Relaxed surfaces of Zr3P (I-4)

Miller indices refer to the conventional cell with roughly a = 10.9 Å, c = 5.3 Å. A slab's termination, or an adsorbate's site, needn't be the most stable one. Unless it was free, the lattice is the bulk crystal's, which may come from another functional.

A (110) slab (8 P and 24 Zr atoms), relaxed in r2SCAN:
32
Lattice="5.3375 0 0 2.6688 7.7119 0 0 0 28.8239" pbc="T T F"
Zr 5.161 3.499 7.639
Zr 6.631 6.401 7.712
P 3.955 5.847 7.954
Zr 1.441 0.825 8.083
P 4.112 1.238 8.577
Zr 2.52 3.722 9.071
Zr 2.719 6.933 10.294
Zr 5.446 5.314 10.354
Zr 5.379 2.391 10.729
Zr 2.697 0.813 10.839
Zr 2.62 4.059 12.047
P 4.176 6.442 12.501
Zr 6.793 6.889 13.14
P 3.855 1.918 13.156
Zr 1.223 1.268 13.582
Zr 5.325 4.14 13.606
Zr 2.657 3.572 15.217
Zr 3.892 6.443 15.242
Zr 4.124 0.823 15.683
P 6.524 5.794 15.668
P 1.507 1.27 16.323
Zr 5.289 3.653 16.777
Zr 5.365 6.899 17.985
Zr 2.71 5.321 18.095
Zr 5.388 0.779 18.53
Zr 2.777 2.397 18.47
Zr 5.188 3.99 19.753
P 6.781 6.474 20.247
Zr 4.11 6.887 20.741
P 1.286 1.865 20.87
Zr 3.962 1.311 21.112
Zr 2.492 4.213 21.184

A (101) slab (12 P and 36 Zr atoms), relaxed in r2SCAN with the first 16 atoms held:
48
Lattice="8.1606 0 0 0.8728 8.1138 0 0 0 28.6828" pbc="T T F"
Zr 5.929 3.736 12.294
Zr 7.856 6.632 12.385
Zr 4.782 6.925 13.003
P 5.862 0.958 13.076
Zr 0.764 3.865 13.459
P 2.198 6.281 13.482
Zr 0.381 0.767 13.688
Zr 3.442 1.875 13.866
P 6.581 5.289 14.411
Zr 3.812 4.641 14.906
Zr 6.539 2.695 15.179
Zr 6.485 7.817 15.504
Zr 3.364 7.721 15.718
Zr 0.727 5.991 15.782
Zr 1.393 2.84 16.292
P 8.096 0.563 16.389
Zr 7.722 5.404 7.652
Zr 1.341 8.1 7.792
Zr 5.634 0.351 8.167
P 7.622 2.443 8.23
Zr 2.543 5.52 8.673
P 3.9 7.925 8.714
Zr 2.047 2.32 8.959
Zr 5.361 3.412 9.236
P 8.257 6.872 9.681
Zr 5.551 6.222 10.118
Zr 8.293 4.267 10.331
Zr 7.352 1.274 10.69
Zr 4.248 1.183 10.867
Zr 2.46 7.544 10.954
Zr 3.134 4.423 11.436
P 1.678 2.13 11.591
Zr 4.163 2.161 17.143
Zr 6.094 5.055 17.19
Zr 3.026 5.361 17.823
P 5.021 7.528 17.872
P 8.6 4.677 18.239
Zr 7.148 2.257 18.306
Zr 7.681 7.276 18.478
Zr 1.703 0.292 18.636
P 4.832 3.697 19.22
Zr 2.08 3.129 19.638
Zr 4.812 1.102 20.056
Zr 4.764 6.198 20.113
Zr 7.133 4.412 20.415
Zr 1.459 6.049 20.47
Zr 7.937 0.965 20.848
P 7.111 7.062 21.093

A (100) slab (8 P and 24 Zr atoms), relaxed in r2SCAN:
32
Lattice="5.3375 0 0 0 10.9063 0 0 0 25.2747" pbc="T T F"
Zr 4.09 1.579 7.71
P 1.488 2.192 7.757
Zr 5.2 6.446 8.266
Zr 2.559 4.599 8.421
Zr 1.25 10.627 8.735
Zr 2.674 7.847 9.093
P 3.899 10.413 9.343
Zr 5.322 3.494 9.56
Zr 2.713 1.948 10.323
P 1.199 5.928 10.41
Zr 0.049 8.504 10.638
Zr 3.891 5.788 11.123
Zr 0.075 0.899 11.447
Zr 2.681 9.723 11.696
P 4.161 3.203 12.211
Zr 1.444 3.99 12.299
Zr 1.444 6.916 12.975
P 4.161 7.704 13.064
Zr 2.681 1.183 13.579
Zr 0.075 10.007 13.828
Zr 3.891 5.118 14.152
Zr 0.049 2.403 14.637
P 1.199 4.979 14.865
Zr 2.713 8.958 14.952
Zr 5.322 7.412 15.715
P 3.899 0.493 15.932
Zr 2.674 3.059 16.182
Zr 1.25 0.279 16.539
Zr 2.559 6.308 16.854
Zr 5.2 4.46 17.008
P 1.488 8.715 17.518
Zr 4.09 9.327 17.565

A (141) slab (20 P and 60 Zr atoms), relaxed in r2SCAN with the first 24 atoms held:
80
Lattice="11.1164 0 0 -1.5059 12.0486 0 0 0 25.9305" pbc="T T F"
P 6.793 4.59 11.146
P 9.452 0.851 11.32
Zr 5.532 9.085 11.262
P 5.546 0.934 12.24
Zr 9.189 5.394 12.387
Zr 1.617 6.067 12.366
Zr -0.163 2.931 12.483
Zr 0.308 10.046 12.572
Zr 7.745 2.507 12.71
P 3.87 7.68 12.87
Zr 2.773 1.143 13.017
Zr 4.781 3.541 12.958
Zr 8.269 8.674 13.096
Zr 3.306 10.52 13.087
Zr 6.338 11.426 13.092
Zr 6.302 6.307 13.18
P -0.48 7.435 13.517
Zr 9.377 11.93 13.632
P 2.18 3.696 13.69
P 9.39 3.779 14.61
Zr 5.461 8.912 14.737
Zr 1.917 8.239 14.757
Zr 5.658 0.842 14.942
Zr 3.681 5.776 14.853
P 7.481 7.257 7.504
Zr 5.154 0.442 7.788
Zr 0.07 11.725 7.778
Zr 1.775 9.412 7.868
Zr 3.688 4.256 8.043
Zr 9.619 8.852 8.04
P 7.254 2.011 8.235
Zr 6.661 4.779 8.301
Zr 4.747 7.437 8.308
Zr 6.695 9.774 8.269
Zr 9.623 0.644 8.37
Zr 9.703 5.82 8.393
Zr 0.565 3.081 8.505
P 2.967 1.735 8.8
Zr 1.737 6.229 9.033
P 4.14 10.054 8.963
P 0.191 10.132 9.897
Zr 5.312 2.558 10.044
Zr 8.875 3.214 9.956
Zr 7.114 0.03 10.153
Zr 7.548 7.18 10.2
Zr 2.382 11.699 10.32
Zr 0.896 0.726 10.504
P -0.005 4.851 10.513
Zr 8.519 10.34 10.584
Zr 4.425 5.808 10.705
Zr -0.535 7.66 10.691
Zr 2.5 8.57 10.687
Zr 2.424 3.477 10.815
Zr 0.482 5.353 15.129
Zr 8.632 6.356 15.345
P 7.74 10.54 15.275
Zr 8.698 1.302 15.4
Zr 0.567 2.219 15.436
Zr 6.646 3.974 15.374
Zr 1.022 11.513 15.408
Zr -0.935 9.166 15.529
P 3.374 10.275 15.928
Zr 3.606 2.738 15.962
P 5.999 6.55 16.002
P 2.114 6.64 17.093
Zr 7.569 8.592 17.147
Zr 5.755 11.13 17.121
Zr 9.485 3.683 17.277
Zr 9.316 11.71 17.266
Zr 4.332 8.142 17.4
P 1.932 1.232 17.483
Zr 1.307 9.404 17.648
Zr 6.466 2.199 17.678
Zr 4.532 4.979 17.708
Zr -0.656 6.756 17.716
Zr 1.551 4.005 17.767
Zr 4.277 0.078 17.861
P 8.777 1.094 18.084
Zr 7.284 5.569 18.111
P 9.863 9.275 18.259

A (001) slab (16 P and 48 Zr atoms), relaxed in r2SCAN:
64
Lattice="10.9063 0 0 0 10.9063 0 0 0 25.9082" pbc="T T F"
Zr 1.376 0.351 7.774
Zr 9.53 10.555 7.774
P 10.347 2.185 7.862
P 0.559 8.721 7.862
Zr 7.82 1.984 8.946
Zr 1.83 3.082 8.907
Zr 9.077 7.824 8.907
Zr 3.087 8.922 8.946
Zr 4.51 1.146 9.012
Zr 6.396 9.761 9.012
Zr 9.838 4.467 9.165
Zr 1.068 6.439 9.165
P 2.257 0.384 10.204
Zr 3.934 5.137 10.216
Zr 6.972 5.769 10.216
P 8.649 10.522 10.204
Zr 10.629 1.487 10.448
P 5.886 3.244 10.382
P 5.021 7.662 10.382
Zr 0.278 9.419 10.448
Zr 6.605 0.926 11.586
Zr 3.465 2.364 11.553
Zr 8.507 3.467 11.606
Zr 0.907 4.256 11.554
Zr 9.999 6.65 11.554
Zr 2.399 7.44 11.606
Zr 7.441 8.542 11.553
Zr 4.302 9.981 11.586
P 3.206 4.984 12.773
P 7.7 5.923 12.773
Zr 1.476 0.296 12.912
Zr 9.43 10.611 12.912
Zr 5.749 3.977 12.996
Zr 5.157 6.929 12.996
P 10.437 2.247 13.135
P 0.469 8.659 13.135
Zr 4.527 1.151 14.322
Zr 1.987 3.054 14.302
Zr 8.92 7.853 14.302
Zr 6.379 9.755 14.322
Zr 7.817 1.988 14.355
Zr 9.709 4.546 14.354
Zr 1.197 6.36 14.354
Zr 3.089 8.918 14.355
P 2.209 0.433 15.526
Zr 3.966 5.176 15.46
Zr 6.94 5.731 15.46
P 8.697 10.474 15.526
Zr 10.59 1.519 15.692
P 5.838 3.196 15.704
P 5.069 7.711 15.704
Zr 0.316 9.387 15.692
Zr 0.986 4.385 16.743
Zr 9.92 6.521 16.743
Zr 6.599 0.943 16.896
Zr 4.307 9.963 16.896
Zr 3.469 2.367 16.962
Zr 8.536 3.623 17.001
Zr 2.371 7.283 17.001
Zr 7.437 8.54 16.962
P 3.268 4.894 18.046
P 7.638 6.012 18.046
Zr 5.804 4.077 18.134
Zr 5.102 6.829 18.134

A (310) slab (12 P and 36 Zr atoms), relaxed in r2SCAN:
48
Lattice="5.3375 0 0 2.6688 17.2444 0 0 0 25.8723" pbc="T T F"
P 6.448 7.978 7.693
Zr 3.844 7.66 8.206
P 3.955 4.941 8.481
Zr 1.273 5.539 8.707
Zr 5.545 10.338 8.696
Zr 5.21 0.517 8.838
Zr 2.566 2.463 9.076
Zr 5.304 16.41 9.391
Zr 2.717 14.708 9.539
Zr 2.84 11.156 9.996
Zr 1.49 8.179 10.338
Zr 5.26 3.319 10.359
Zr 5.5 13.319 10.479
P 4.214 8.878 10.592
Zr 3.893 6.192 10.871
P 3.807 1.149 11.029
P 1.175 5.7 11.433
Zr 1.198 0.745 11.635
P 4.148 15.241 11.772
Zr 2.646 3.527 12.049
Zr 5.478 10.854 12
Zr 6.785 15.927 12.105
Zr 2.668 12.892 12.381
Zr 2.778 9.477 12.807
Zr 5.447 7.767 13.065
Zr 5.337 4.352 13.491
Zr 4.116 1.318 13.768
Zr 5.315 13.717 13.824
Zr 2.81 6.39 13.872
P 1.479 2.003 14.101
Zr 3.867 16.499 14.237
P 3.844 11.545 14.439
P 6.476 16.096 14.843
Zr 6.562 11.052 15.001
P 1.546 8.366 15.28
Zr 2.831 3.926 15.394
Zr 4.159 9.065 15.534
Zr 2.591 13.925 15.514
Zr 5.508 6.088 15.877
Zr 5.386 2.536 16.333
Zr 2.636 0.834 16.482
Zr 5.235 14.781 16.797
Zr 7.879 16.728 17.034
Zr 2.877 6.907 17.176
Zr 3.941 11.706 17.165
P 6.623 12.303 17.391
Zr 6.512 9.584 17.667
P 3.779 9.266 18.18

A (211) slab (12 P and 36 Zr atoms), relaxed in r2SCAN with the first 18 atoms held:
48
Lattice="8.1606 0 0 -2.6183 10.8037 0 0 0 25.4379" pbc="T T F"
Zr 0.748 3.157 10.737
P 4.217 10.281 11.101
Zr 3.051 7.634 11.348
Zr -0.07 7.78 11.532
Zr 1.178 0.29 11.917
P 5.607 6.598 11.888
Zr 1.633 10.41 11.893
Zr 3.476 2.503 12.59
Zr 6.524 4.145 12.568
Zr 1.359 5.238 12.99
Zr 5.161 8.901 13.313
Zr 6.561 1.104 13.384
P 0.707 2.643 13.393
P -0.32 9.356 13.765
Zr 4.149 5.635 13.953
Zr 2.1 8.232 14.214
Zr -0.997 6.689 14.337
P 5.09 3.01 14.701
P 5.949 6.663 7.706
Zr 5.021 4.083 7.823
Zr 1.576 4.328 8.069
Zr 3.359 6.821 8.318
P -0.736 3.057 8.395
Zr 0.293 7.547 8.406
Zr 0.079 0.59 8.935
Zr 2.568 9.782 9.06
Zr 3.066 1.693 9.595
P -0.253 9.893 9.714
Zr -1.204 5.339 9.768
Zr 5.621 8.368 9.796
P 1.45 5.851 10.19
Zr 5.874 2.077 10.367
Zr 3.844 4.664 10.559
Zr 3.92 0.381 14.943
Zr 0.801 0.467 15.116
P 3.866 10.11 15.428
Zr -0.556 3.802 15.495
Zr 2.506 3.171 15.615
Zr 4.828 7.664 16.195
Zr 1.7 6.057 16.275
Zr -0.398 8.759 16.47
Zr 6.007 1.571 16.822
Zr 4.959 4.626 16.883
P -0.997 6.112 16.925
P 0.481 2.043 17.237
Zr 2.359 9.367 17.408
Zr 2.761 0.807 17.639
Zr 5.332 10.226 17.805

A (112) slab (20 P and 60 Zr atoms), relaxed in r2SCAN with the first 25 atoms held:
80
Lattice="8.1606 0 0 0 15.4238 0 0 0 27.0869" pbc="T T F"
Zr 5.929 3.66 11.477
Zr 1.6 14.599 11.569
P 2.198 6.449 11.816
Zr 7.412 11.279 12.021
Zr 0.764 4.144 12.544
P 6.581 5.795 13.007
Zr 2.266 11.763 13.034
P 5.862 1.263 13.084
Zr 6.983 14.152 13.186
Zr 6.485 8.537 13.26
Zr 3.364 8.512 13.493
Zr 3.442 2.38 13.55
Zr 0.381 1.271 13.725
Zr 3.812 5.332 13.678
Zr 3.909 14.624 13.682
P 0.808 9.629 13.833
Zr 5.056 11.372 13.999
Zr 0.727 6.887 14.091
P 1.325 14.161 14.338
Zr 6.539 3.568 14.543
Zr 8.051 11.856 15.066
P 5.708 13.507 15.529
Zr 1.393 4.051 15.556
P 4.99 8.975 15.606
Zr 6.11 6.441 15.708
Zr 2.794 4.036 7.575
P 8.089 6.144 8.043
P 7.667 1.13 8.09
Zr 3.866 11.813 8.238
Zr 0.521 14.09 8.336
Zr 0.172 8.811 8.399
Zr 5.172 8.529 8.488
Zr 5.62 14.644 8.609
Zr 2.123 1.275 8.742
Zr 5.329 2.423 8.702
Zr 5.434 5.353 8.742
P 2.68 9.502 8.888
Zr 6.605 11.423 9.001
Zr 0.141 3.671 9.143
Zr 2.349 6.729 9.059
P 3.012 14.17 9.276
Zr 1.541 11.791 9.977
Zr 3.136 4.055 10.488
P 7.392 13.529 10.499
P 6.741 8.99 10.584
Zr 7.373 0.864 10.741
Zr 7.802 6.487 10.703
Zr 4.268 0.764 10.94
Zr 4.351 10.122 11.038
Zr 4.772 6.939 11.148
Zr 4.655 13.071 11.122
P 1.666 1.933 11.296
Zr 1.317 8.962 11.26
Zr 5.606 0.827 15.794
Zr 2.503 0.797 16.067
Zr 3.033 6.928 16.201
Zr 7.687 8.951 16.244
Zr 2.552 10.11 16.158
P 8.09 1.936 16.325
Zr 2.905 13.066 16.257
Zr 4.192 3.667 16.582
Zr 8.037 14.597 16.56
P 0.474 6.423 16.834
Zr 5.645 11.258 17.123
Zr 7.15 4.128 17.651
P 4.955 5.775 18.097
Zr 0.455 11.787 18.112
Zr 4.725 8.428 18.172
Zr 5.267 14.116 18.159
P 4.17 1.241 18.257
Zr 1.737 2.532 18.419
Zr 1.518 8.574 18.516
Zr 2.221 5.42 18.61
Zr 6.894 1.237 18.662
P 7.098 9.591 18.786
Zr 2.144 14.687 18.755
Zr 7.221 6.945 18.943
Zr 3.362 11.64 18.877
P 7.74 14.188 19.203
Zr 4.743 3.523 19.514

A (321) slab (16 P and 48 Zr atoms), relaxed in r2SCAN with the first 27 atoms held:
64
Lattice="8.1606 0 0 3.7968 14.7814 0 0 0 25.377" pbc="T T F"
Zr 6.72 10.39 10.726
Zr 9.018 12.699 10.839
Zr 9.794 9.721 10.869
Zr 3.846 3.871 11.019
Zr 3.051 6.895 11.017
Zr 8.091 7.081 11.16
Zr 5.895 1.288 11.399
Zr 0.748 2.404 11.514
P 6.25 13.031 11.584
P 5.607 6.022 11.792
Zr 3.943 11.536 11.95
Zr 5.161 8.603 12.614
P 10.633 13.706 12.763
P 7.841 9.154 12.941
Zr 6.524 3.808 13.049
Zr 1.359 4.971 13.193
Zr 4.975 14.693 13.358
Zr 3.476 2.221 13.471
Zr 8.049 14.024 13.501
Zr 9.466 11.198 13.648
Zr 2.1 8.174 13.65
Zr 6.346 11.384 13.791
Zr 4.149 5.591 14.03
Zr 7.163 6.707 14.146
P 0.707 2.552 14.216
P 3.862 10.325 14.424
Zr 6.561 1.057 14.582
P 5.966 5.158 7.692
P 3.292 0.619 7.898
Zr 5.613 9.922 7.862
Zr 3.371 5.361 8.248
Zr 8.448 6.145 8.185
Zr 8.605 11.13 8.235
Zr 4.891 2.644 8.348
Zr 2.547 8.41 8.318
Zr 9.43 14.439 8.515
Zr 1.658 2.638 8.611
Zr 6.287 12.949 8.788
P 7.923 8.678 8.939
Zr 3.334 11.628 8.902
P 7.318 1.741 9.177
Zr 5.635 7.259 9.334
Zr 6.925 4.299 10.025
P 4.225 9.391 10.171
P 1.444 4.823 10.261
Zr 3.951 14.292 10.363
Zr 3.149 0.693 10.642
Zr 3.344 12.862 15.246
P 5.073 3.192 15.36
P 6.011 13.453 15.612
Zr 4.846 8.124 15.718
Zr 7.792 9.225 15.717
Zr 7.607 4.166 15.971
Zr 1.709 6.489 16.13
Zr 3.863 0.77 16.181
Zr 2.48 3.533 16.17
Zr 8.454 12.397 16.195
Zr 0.693 0.898 16.384
Zr 10.519 9.866 16.489
Zr 5.323 11.001 16.667
P 7.179 6.785 16.798
P 10.16 14.518 16.945
Zr 5.014 5.285 17.052
Zr 6.047 2.257 17.606

A (231) slab (16 P and 48 Zr atoms), relaxed in r2SCAN with the first 27 atoms held:
64
Lattice="8.1606 0 0 -3.7968 14.7814 0 0 0 25.4383" pbc="T T F"
Zr 3.036 0.28 11.125
Zr 4.315 6.354 11.112
Zr -1.359 8.791 11.101
P 1.038 12.902 11.114
Zr 3.364 3.427 11.174
Zr -1.731 12.088 11.158
P -3.345 14.26 11.178
Zr 6.485 3.639 11.274
Zr 4.011 9.818 11.271
Zr 6.11 0.457 11.786
Zr 1.254 5.626 11.967
Zr 0.727 2.069 12.248
Zr 0.997 10.43 12.213
P -1.426 6.169 12.308
P 2.553 8.023 12.675
Zr 3.382 12.436 12.763
P 6.581 2.424 13.745
Zr -2.1 10.657 13.744
Zr 0.386 13.094 13.733
Zr 3.812 1.61 13.79
P 2.198 3.781 13.809
Zr 4.782 4.583 13.756
Zr 5.109 7.73 13.805
Zr 0.07 7.942 13.906
Zr -2.404 14.121 13.903
Zr -0.305 4.76 14.417
Zr 2.999 9.93 14.598
Zr -0.067 3.831 7.716
P -0.728 8.666 8.498
Zr 2.441 2.129 8.625
Zr 5.106 4.197 8.616
Zr -2.485 10.71 8.578
Zr -2.207 13.923 8.571
Zr 4.74 7.907 8.651
P 3.141 10.049 8.669
Zr 0.851 14.162 8.747
Zr 2.345 5.428 8.889
Zr 0.627 10.958 9.172
Zr 7.62 1.307 9.368
Zr -0.762 6.126 9.493
Zr 3.345 12.631 9.626
P 4.936 1.817 9.784
Zr 1.647 8.161 9.974
P 0.782 3.71 10.136
Zr 2.752 14.736 14.787
P 0.32 10.463 14.967
Zr 2.471 6.377 15.078
Zr 0.746 1.964 15.291
P 4.294 12.383 15.291
Zr -1.642 8.968 16.307
Zr 6.012 2.543 16.372
Zr 3.15 3.469 16.361
Zr 5.562 5.851 16.383
P 0.084 6.724 16.369
Zr -1.414 12.08 16.447
Zr 3.434 0.192 16.472
P 3.997 8.114 16.463
Zr 1.837 12.246 16.502
Zr 1.47 8.965 16.928
Zr -3.564 14.363 17.216
Zr 4.238 10.734 17.339
Zr 0.358 4.194 17.356
P 2.057 14.764 17.429
P 1.66 1.816 17.792

A (130) slab (12 P and 36 Zr atoms), relaxed in r2SCAN:
48
Lattice="5.3375 0 0 2.6688 17.2444 0 0 0 25.7835" pbc="T T F"
Zr 4.055 7.069 7.773
Zr 5.49 2.995 8.426
P 1.451 7.155 8.371
Zr 2.526 9.565 8.451
Zr 2.679 4.64 8.806
Zr 2.771 1.349 9.168
P 6.478 16.076 9.206
Zr 3.914 15.347 9.329
Zr 3.976 12.225 9.694
Zr 5.194 9.114 9.841
P 6.634 11.489 9.777
Zr 5.308 5.722 10.087
Zr 5.351 0.606 10.509
P 4.153 3.195 10.627
Zr 2.68 7.213 10.769
Zr 6.758 13.961 10.795
Zr 1.448 3.301 11.339
Zr 2.746 10.005 11.723
P 4.142 14.059 11.657
Zr 5.3 16.638 11.719
Zr 5.37 11.483 12.333
P 1.171 5.707 12.66
Zr 5.272 8.131 12.671
Zr 3.881 4.939 12.761
Zr 3.881 1.958 13.022
P 1.171 1.191 13.124
Zr 2.603 16.011 13.112
Zr 2.701 12.659 13.45
Zr 2.631 7.504 14.065
P 6.811 10.083 14.126
Zr 5.414 14.137 14.061
Zr 1.448 3.597 14.445
Zr 4.089 10.182 14.989
Zr 5.349 16.929 15.015
P 4.153 3.703 15.156
Zr 5.351 6.291 15.274
Zr 5.308 1.176 15.697
Zr 2.525 15.028 15.942
P 3.965 12.653 16.007
Zr 6.644 11.917 16.09
Zr 6.583 8.795 16.455
Zr 2.771 5.549 16.616
P 3.809 8.066 16.578
Zr 2.679 2.258 16.978
Zr 5.195 14.577 17.333
Zr 5.49 3.903 17.358
P 4.119 16.987 17.412
Zr 6.724 17.073 18.011

A (150) slab (20 P and 60 Zr atoms), relaxed in r2SCAN:
80
Lattice="5.3375 0 0 2.6688 27.8057 0 0 0 24.8027" pbc="T T F"
Zr 4.155 8.633 7.769
Zr 5.491 4.44 7.924
Zr 5.157 12.393 7.855
Zr 5.236 17.486 7.889
Zr 5.439 21.014 7.959
P 3.8 0.203 8.121
P 4.363 14.908 8.136
P 6.556 23.385 8.098
Zr 3.898 24.139 8.109
Zr 3.903 27.221 8.127
Zr 2.78 2.699 8.425
P 1.54 8.569 8.39
Zr 2.699 6.022 8.503
Zr 2.591 18.83 8.628
Zr 1.664 14.913 8.73
Zr 2.56 11.058 8.776
Zr 6.685 25.694 9.4
Zr 5.348 1.777 9.659
Zr 2.719 21.599 9.736
Zr 5.323 6.923 9.912
P 4.155 4.336 10.131
Zr 5.205 10.286 10.139
P 6.506 12.701 10.341
Zr 3.907 16.437 10.349
P 6.53 17.174 10.27
P 4.098 25.674 10.28
Zr 3.882 13.414 10.428
Zr 5.259 19.619 10.45
Zr 5.333 23.007 10.548
Zr 2.618 0.424 10.685
Zr 1.452 4.336 10.846
Zr 2.694 8.287 10.789
Zr 1.44 14.965 11.86
Zr 2.635 18.844 11.862
Zr 2.67 24.037 11.853
Zr 7.932 27.407 12.003
Zr 2.682 10.947 12.131
P 6.823 21.384 12.128
P 1.174 1.997 12.345
Zr 3.889 2.774 12.332
Zr 3.889 5.782 12.471
P 1.174 6.559 12.458
P 4.154 14.978 12.675
Zr 5.35 25.414 12.672
Zr 5.263 8.954 12.8
Zr 5.338 12.324 12.95
Zr 5.304 17.517 12.941
Zr 4.109 21.396 12.942
Zr 2.694 0.268 14.013
Zr 1.452 4.22 13.956
Zr 2.618 8.131 14.118
Zr 2.664 13.354 14.255
Zr 2.59 16.742 14.353
Zr 6.551 22.947 14.374
P 1.429 10.688 14.522
P 3.861 19.187 14.533
Zr 6.576 19.924 14.453
P 3.837 23.66 14.462
P 4.155 4.219 14.672
Zr 2.536 26.075 14.663
Zr 5.323 1.632 14.891
Zr 5.348 6.779 15.143
Zr 5.388 14.762 15.067
Zr 4.016 10.667 15.402
Zr 5.229 25.304 16.027
Zr 4.333 21.448 16.073
Zr 5.26 17.531 16.174
Zr 2.699 2.534 16.3
Zr 2.78 5.856 16.377
P 4.209 27.792 16.413
P 3.8 8.352 16.682
Zr 1.234 9.14 16.675
Zr 1.23 12.222 16.694
P 3.888 12.976 16.705
P 7.032 21.453 16.666
Zr 2.771 15.347 16.844
Zr 5.491 4.116 16.879
Zr 2.568 18.876 16.914
Zr 2.489 23.969 16.948
Zr 6.823 27.728 17.034

A (301) slab (16 P and 48 Zr atoms), relaxed in r2SCAN with the first 25 atoms held:
64
Lattice="10.9063 0 0 5.4531 9.687 0 0 0 26.7172" pbc="T T F"
Zr 5.769 1.036 11.394
Zr 6.935 4.447 11.542
Zr 7.41 9.239 11.451
Zr 12.088 5.743 11.711
Zr 5.137 7.116 11.949
Zr 11.812 2.447 11.992
Zr 3.971 4.091 12.064
Zr 13.271 8.564 12.36
Zr 8.541 1.949 12.59
P 10.444 0.036 12.797
P 7.702 6.766 12.944
Zr 10.001 8.189 13.043
Zr 9.724 4.723 13.208
P 5.915 2.78 13.509
Zr 3.496 1.35 13.552
P 14.111 6.245 13.708
Zr 5.769 5.448 14.399
Zr 12.863 3.963 14.456
Zr 6.935 8.858 14.547
Zr 6.635 0.467 14.716
Zr 10.591 1.841 14.954
Zr 11.812 6.859 14.997
Zr 14.877 8.503 15.069
Zr 7.818 3.288 15.365
Zr 8.541 6.36 15.595
Zr 9.116 2.157 7.695
P 11.227 3.683 7.709
P 8.626 7.142 7.873
Zr 7.659 4.751 8.435
Zr 11.047 6.282 8.418
Zr 6.925 0.017 8.729
Zr 1.253 1.454 8.915
Zr 5.219 2.699 8.988
Zr 6.359 7.731 9.041
Zr 9.432 9.331 9.12
Zr 2.378 4.149 9.32
P 5.055 5.311 9.644
Zr 13.899 7.147 9.578
P 7.715 2.364 9.954
Zr 9.745 0.344 10.192
Zr 10.003 3.736 10.171
P 11.343 8.007 10.524
Zr 8.928 6.59 10.586
P 3.243 1.86 10.699
P 10.425 4.446 15.806
P 2.236 1.463 15.965
Zr 4.534 2.874 16.052
Zr 9.715 9.17 16.201
Zr 3.531 5.754 16.496
P 5.966 7.212 16.463
P 8.619 0.964 16.659
Zr 0.283 0.168 17.407
Zr 12.354 3.547 17.552
Zr 6.56 4.875 17.598
Zr 12.946 8.395 17.605
Zr 10.714 6.268 17.918
Zr 6.291 1.556 17.968
Zr 9.384 3.226 17.971
Zr 7.917 7.725 18.269
Zr 3.128 1.153 18.558
P 13.23 5.912 18.847
Zr 4.783 7.16 18.842
P 10.476 8.874 18.75
Zr 4.137 3.907 18.98

A (121) slab (12 P and 36 Zr atoms), relaxed in r2SCAN with the first 19 atoms held:
48
Lattice="8.1606 0 0 2.6183 10.8037 0 0 0 25.8704" pbc="T T F"
Zr 5.929 3.192 11.101
Zr 2.999 10.716 11.169
Zr 3.139 4.147 11.516
P 5.862 0.356 11.633
Zr 5.557 6.377 11.959
P 8.326 7.177 12.114
P 1.681 2.064 12.44
P 3.943 8.478 12.507
Zr 8.285 4.511 12.578
Zr 6.527 9.268 12.651
Zr 9.601 9.279 13.335
Zr 4.237 1.505 13.465
Zr 7.357 1.686 13.614
Zr 2.509 6.323 13.601
Zr 5.188 4.359 14.118
Zr 4.218 10.73 14.176
Zr 7.674 6.725 14.701
Zr 2.127 3.445 14.77
Zr 4.884 7.68 15.116
Zr 6.706 10.274 7.756
Zr 1.464 0.499 8.215
P 6.725 7.622 8.191
Zr 3.909 2.835 8.484
P 6.545 3.607 8.558
Zr 6.499 0.922 8.93
Zr 4.833 5.691 8.94
P 2.283 4.92 9.023
P 2.458 9.341 8.961
Zr 7.904 5.773 9.66
Zr 4.993 8.739 9.799
Zr 0.745 2.817 9.856
Zr 8.2 8.976 10.062
Zr 3.433 0.823 10.53
Zr 2.478 7.185 10.589
P 7.595 3.856 15.223
Zr 7.259 9.842 15.505
P 10.057 10.734 15.758
P 3.431 5.616 15.961
P 3.072 1.193 16.108
Zr 5.627 2.064 16.184
Zr 10.049 8.08 16.25
Zr 0.601 2.005 16.816
Zr 5.9 5.045 17.036
Zr 9.139 5.199 17.117
Zr 4.464 9.792 17.171
Zr 3.353 3.525 17.603
Zr 6.853 7.668 17.586
Zr 3.835 6.9 18.205
